Relaxed structures: Im-3m Nb(110) on P3121 GeO2(10-10)

11 cells of Nb(110) on 3 of GeO2(10-10), with [1-13] along [0001]; the film is strained by +3.4% and −4.3% in the plane and +1.1% along its normal. The learned potential PET-MAD placed the film on the substrate, for up to three pairs of terminations. DFT then relaxed up to 6 Å on each side of the interface, with the rest of the substrate held and the rest of the film rigid, and the same atoms of each slab alone.

The interface (Ge45Nb55O90), relaxed in r2SCAN+rVV10:
190
Lattice="0 5.6507 0 -14.7825 0 0 0 0 44.8" pbc="T T F"
O -11.342 0.476 7.027
O -6.414 0.476 7.027
O -1.487 0.476 7.027
O -10.791 3.279 6.992
O -5.864 3.279 6.992
O -0.936 3.279 6.992
Ge -10.639 1.817 7.929
Ge -5.712 1.817 7.929
Ge -0.784 1.817 7.929
Ge -11.414 4.616 7.915
Ge -6.486 4.616 7.915
Ge -1.559 4.616 7.915
O -13.918 1.375 8.278
O -8.991 1.375 8.278
O -4.063 1.375 8.278
O -13.062 4.321 8.407
O -8.134 4.321 8.407
O -3.207 4.321 8.407
Ge -13.868 5.577 9.293
Ge -8.94 5.577 9.293
Ge -4.013 5.577 9.293
O -10.561 4.967 9.448
O -5.634 4.967 9.448
O -0.706 4.967 9.448
O -11.322 2.227 9.468
O -6.394 2.227 9.468
O -1.467 2.227 9.468
O -13.166 0.401 10.799
O -8.238 0.401 10.799
O -3.311 0.401 10.799
Ge -12.128 1.804 10.95
Ge -7.2 1.804 10.95
Ge -2.273 1.804 10.95
O -13.075 3.222 11.297
O -8.148 3.222 11.297
O -3.22 3.222 11.297
O -11.023 1.395 12.252
O -6.095 1.395 12.252
O -1.168 1.395 12.252
O -10.414 4.255 12.604
O -5.486 4.255 12.604
O -0.559 4.255 12.604
Ge -13.682 3.767 12.838
Ge -8.755 3.767 12.838
Ge -3.827 3.767 12.838
Ge -11.219 0 13.295
Ge -6.291 0 13.295
Ge -1.364 0 13.295
O -12.877 5.162 13.529
O -7.95 5.162 13.529
O -3.022 5.162 13.529
O -13.487 2.372 13.881
O -8.559 2.372 13.881
O -3.632 2.372 13.881
O -10.592 0.488 14.848
O -5.665 0.488 14.848
O -0.737 0.488 14.848
Ge -14.519 1.884 15.2
Ge -9.591 1.884 15.2
Ge -4.664 1.884 15.2
O -10.592 3.279 15.552
O -5.665 3.279 15.552
O -0.737 3.279 15.552
O -13.487 1.395 16.519
O -8.559 1.395 16.519
O -3.632 1.395 16.519
O -12.877 4.255 16.871
O -7.95 4.255 16.871
O -3.022 4.255 16.871
Ge -11.219 3.767 17.105
Ge -6.291 3.767 17.105
Ge -1.364 3.767 17.105
Ge -13.682 0 17.562
Ge -8.755 0 17.562
Ge -3.827 0 17.562
O -10.414 5.162 17.796
O -5.486 5.162 17.796
O -0.559 5.162 17.796
O -11.023 2.372 18.148
O -6.095 2.372 18.148
O -1.168 2.372 18.148
O -13.056 0.488 19.116
O -8.129 0.488 19.116
O -3.201 0.488 19.116
Ge -12.055 1.884 19.467
Ge -7.128 1.884 19.467
Ge -2.2 1.884 19.467
O -13.056 3.279 19.819
O -8.129 3.279 19.819
O -3.201 3.279 19.819
O -11.023 1.395 20.787
O -6.095 1.395 20.787
O -1.168 1.395 20.787
O -10.414 4.255 21.139
O -5.486 4.255 21.139
O -0.559 4.255 21.139
Ge -13.682 3.767 21.373
Ge -8.755 3.767 21.373
Ge -3.827 3.767 21.373
Ge -11.201 0.008 21.838
Ge -6.286 5.649 21.819
Ge -1.381 5.645 21.806
O -7.949 5.176 22.024
O -3.04 5.183 22.018
O -12.855 5.145 22.079
O -13.463 2.344 22.384
O -8.612 2.395 22.43
O -3.657 2.394 22.433
O -5.612 0.428 23.371
O -0.757 0.422 23.365
O -10.565 0.516 23.397
Ge -14.381 1.682 23.712
Ge -4.631 1.829 23.762
Ge -9.63 1.953 23.768
O -5.776 3.085 24.198
O -10.729 3.301 24.16
O -0.526 3.067 24.257
O -13.313 0.943 24.855
O -3.525 1.415 25.024
O -7.897 4.729 25.031
O -8.585 1.762 25.134
O -2.967 4.305 25.052
Ge -6.404 3.977 25.528
Ge -1.496 3.556 25.591
Ge -10.975 4.019 25.717
Ge -3.525 0.011 26.137
Ge -8.386 0.356 26.224
O -12.667 4.214 26.16
O -5.374 5.233 26.285
O -10.21 5.512 26.373
Ge -13.62 0.198 26.457
O -0.552 4.793 26.544
O -1.573 2.436 27.001
O -6.808 3.18 27.098
O -10.47 3.036 27.156
Nb -1.566 0.445 28.339
Nb -11.001 1.364 28.438
Nb -8.26 2.05 28.434
Nb -0.245 3.546 28.438
Nb -6.926 5.077 28.431
Nb -12.336 3.939 28.467
Nb -9.652 4.584 28.528
Nb -5.56 2.416 28.628
Nb -2.965 2.936 28.619
Nb -4.229 5.499 28.649
Nb -13.59 0.986 28.843
Nb -8.959 0.425 30.843
Nb -10.297 2.944 30.835
Nb -7.634 3.497 30.832
Nb -2.237 4.51 30.842
Nb -6.291 0.906 30.853
Nb -3.586 1.408 30.897
Nb -0.924 1.945 30.852
Nb -12.98 2.519 30.941
Nb -4.945 3.974 30.907
Nb -14.346 5.007 30.88
Nb -11.622 5.51 30.873
Nb -1.575 0.389 33.218
Nb -13.67 0.903 33.218
Nb -10.982 1.417 33.218
Nb -8.294 1.93 33.218
Nb -5.607 2.444 33.218
Nb -2.919 2.958 33.218
Nb -0.231 3.471 33.218
Nb -12.326 3.985 33.218
Nb -9.638 4.499 33.218
Nb -6.951 5.013 33.218
Nb -4.263 5.526 33.218
Nb -8.968 0.389 35.586
Nb -6.28 0.903 35.586
Nb -3.592 1.416 35.586
Nb -0.904 1.93 35.586
Nb -12.999 2.444 35.586
Nb -10.311 2.957 35.586
Nb -7.624 3.471 35.586
Nb -4.936 3.985 35.586
Nb -2.248 4.498 35.586
Nb -14.343 5.012 35.586
Nb -11.655 5.526 35.586
Nb -1.577 0.387 37.835
Nb -13.672 0.9 37.835
Nb -10.984 1.414 37.835
Nb -8.296 1.928 37.835
Nb -5.609 2.442 37.835
Nb -2.921 2.955 37.835
Nb -0.233 3.469 37.835
Nb -12.328 3.983 37.835
Nb -9.64 4.496 37.835
Nb -6.952 5.01 37.835
Nb -4.265 5.524 37.835

The strained slab of Im-3m Nb(110) alone (Nb55), relaxed in r2SCAN+rVV10:
55
Lattice="0 5.6507 0 -14.7825 0 0 0 0 22.4" pbc="T T F"
Nb -1.578 0.4 6.562
Nb -13.673 0.914 6.562
Nb -10.985 1.428 6.562
Nb -8.298 1.941 6.562
Nb -5.61 2.455 6.562
Nb -2.922 2.969 6.562
Nb -0.234 3.482 6.562
Nb -12.329 3.996 6.562
Nb -9.642 4.51 6.562
Nb -6.954 5.024 6.562
Nb -4.266 5.537 6.562
Nb -8.969 0.401 8.833
Nb -6.282 0.915 8.833
Nb -3.594 1.429 8.833
Nb -0.906 1.942 8.833
Nb -13.001 2.456 8.833
Nb -10.313 2.97 8.833
Nb -7.626 3.484 8.833
Nb -4.938 3.997 8.833
Nb -2.25 4.511 8.833
Nb -14.345 5.025 8.833
Nb -11.657 5.538 8.833
Nb -1.577 0.402 11.199
Nb -13.672 0.916 11.199
Nb -10.984 1.429 11.199
Nb -8.297 1.943 11.199
Nb -5.609 2.457 11.199
Nb -2.921 2.971 11.199
Nb -0.234 3.484 11.199
Nb -12.328 3.998 11.199
Nb -9.64 4.512 11.199
Nb -6.953 5.025 11.199
Nb -4.265 5.539 11.199
Nb -8.97 0.402 13.567
Nb -6.282 0.915 13.567
Nb -3.594 1.429 13.567
Nb -0.907 1.943 13.567
Nb -13.001 2.457 13.567
Nb -10.314 2.97 13.567
Nb -7.626 3.484 13.567
Nb -4.938 3.998 13.567
Nb -2.25 4.511 13.567
Nb -14.345 5.025 13.567
Nb -11.658 5.539 13.567
Nb -1.579 0.4 15.815
Nb -13.674 0.913 15.815
Nb -10.986 1.427 15.815
Nb -8.299 1.941 15.815
Nb -5.611 2.454 15.815
Nb -2.923 2.968 15.815
Nb -0.235 3.482 15.815
Nb -12.33 3.996 15.815
Nb -9.642 4.509 15.815
Nb -6.955 5.023 15.815
Nb -4.267 5.537 15.815
